Relaxed structures: In0.3125Al0.6875N/In0.125Al0.875N on GaN(10−10)

Each layer is strained to the substrate's lattice, and an alloy is one quasirandom cell.

A superlattice of the two layers (Al50In14N64), relaxed in r2SCAN:
128
Lattice="10.362 0 0 0 6.364 0 0 0 22.143" pbc="T T T"
N 5.976 4.639 0.844
N 0.557 1.716 0.858
N 5.746 1.759 0.859
N 0.587 4.641 0.856
Al 3.85 1.605 1.029
Al 9.049 1.612 0.963
In 3.857 4.745 0.961
Al 9.047 4.739 0.959
In 1.261 0.009 1.843
Al 1.206 3.164 1.829
In 6.478 0.038 1.881
Al 6.498 3.176 1.872
N 8.388 3.165 1.891
N 8.612 6.361 1.894
N 3.132 3.059 2.03
N 3.421 0.114 2.067
N 0.464 3.197 3.536
N 5.903 3.186 3.738
Al 8.962 3.186 3.738
N 0.446 6.341 3.738
Al 4.007 0.006 3.835
Al 3.974 3.172 3.76
Al 8.981 6.351 3.785
N 5.885 0.012 3.917
N 3.401 1.603 4.598
In 1.268 1.615 4.662
Al 6.535 1.597 4.709
N 8.439 1.599 4.711
In 1.33 4.743 4.677
N 3.481 4.758 4.746
Al 6.473 4.782 4.73
N 8.388 4.757 4.729
N 6.046 1.477 6.512
N 5.826 4.925 6.521
N 0.574 1.45 6.638
In 3.934 1.539 6.629
Al 9.037 1.554 6.586
Al 3.946 4.806 6.622
Al 9.043 4.793 6.574
N 0.545 4.902 6.608
N 8.639 3.182 7.525
Al 1.232 6.334 7.548
N 8.42 6.342 7.529
Al 6.543 6.358 7.518
In 1.281 3.197 7.561
In 6.519 3.224 7.571
N 3.454 3.32 7.657
N 3.165 6.21 7.662
N 0.5 6.354 9.255
Al 4.021 3.202 9.448
Al 8.996 3.179 9.42
Al 3.99 6.329 9.399
N 5.911 6.36 9.365
Al 8.984 6.355 9.375
N 0.465 3.18 9.45
N 5.892 3.183 9.601
N 3.49 1.589 10.289
N 8.4 1.575 10.33
N 3.487 4.764 10.346
N 8.399 4.779 10.337
In 1.333 1.565 10.372
Al 6.493 1.567 10.367
In 1.336 4.788 10.385
Al 6.495 4.793 10.377
Al 3.989 1.618 12.125
N 5.902 1.586 12.198
Al 8.981 1.616 12.181
Al 3.992 4.745 12.153
Al 8.98 4.746 12.186
N 5.905 4.78 12.208
N 0.497 1.736 12.299
N 0.494 4.629 12.306
N 3.392 0.005 12.858
Al 6.536 0.003 13.087
N 8.446 0 13.081
N 3.256 3.18 13.064
Al 6.471 3.181 13.111
N 8.368 3.18 13.114
In 1.269 0.001 13.161
Al 1.255 3.182 13.177
In 3.931 0.004 14.905
N 6.065 0.003 14.919
Al 9 0.001 14.939
Al 3.838 3.185 14.92
N 5.8 3.185 14.921
Al 9.045 3.184 14.915
N 0.619 3.185 14.976
N 0.556 0.002 15.119
Al 6.51 1.615 15.813
N 8.414 1.614 15.816
Al 6.508 4.756 15.816
N 8.414 4.754 15.819
Al 1.21 1.596 15.868
N 3.138 1.708 15.864
N 3.141 4.664 15.874
Al 1.211 4.773 15.871
N 0.533 1.462 17.599
Al 3.904 1.588 17.59
N 5.844 1.584 17.608
Al 9.003 1.571 17.633
Al 3.901 4.79 17.609
N 5.842 4.791 17.613
Al 9.004 4.799 17.639
N 0.537 4.91 17.607
N 3.393 3.179 18.38
Al 1.241 0.009 18.535
N 3.23 0.024 18.506
Al 6.439 0.008 18.536
In 1.269 3.183 18.529
Al 6.497 3.185 18.482
N 8.432 3.182 18.52
N 8.357 0.005 18.553
N 0.587 0.017 20.34
Al 3.823 0.018 20.344
N 6.068 3.188 20.313
N 5.795 0.005 20.367
Al 9.027 0.012 20.357
In 3.933 3.148 20.397
Al 8.987 3.17 20.378
N 0.537 3.162 20.492
Al 1.157 4.778 21.23
Al 6.549 4.78 21.216
N 3.044 4.901 21.157
Al 1.202 1.58 21.271
Al 6.489 1.599 21.251
N 8.396 1.568 21.293
N 8.449 4.794 21.265
N 3.128 1.448 21.401
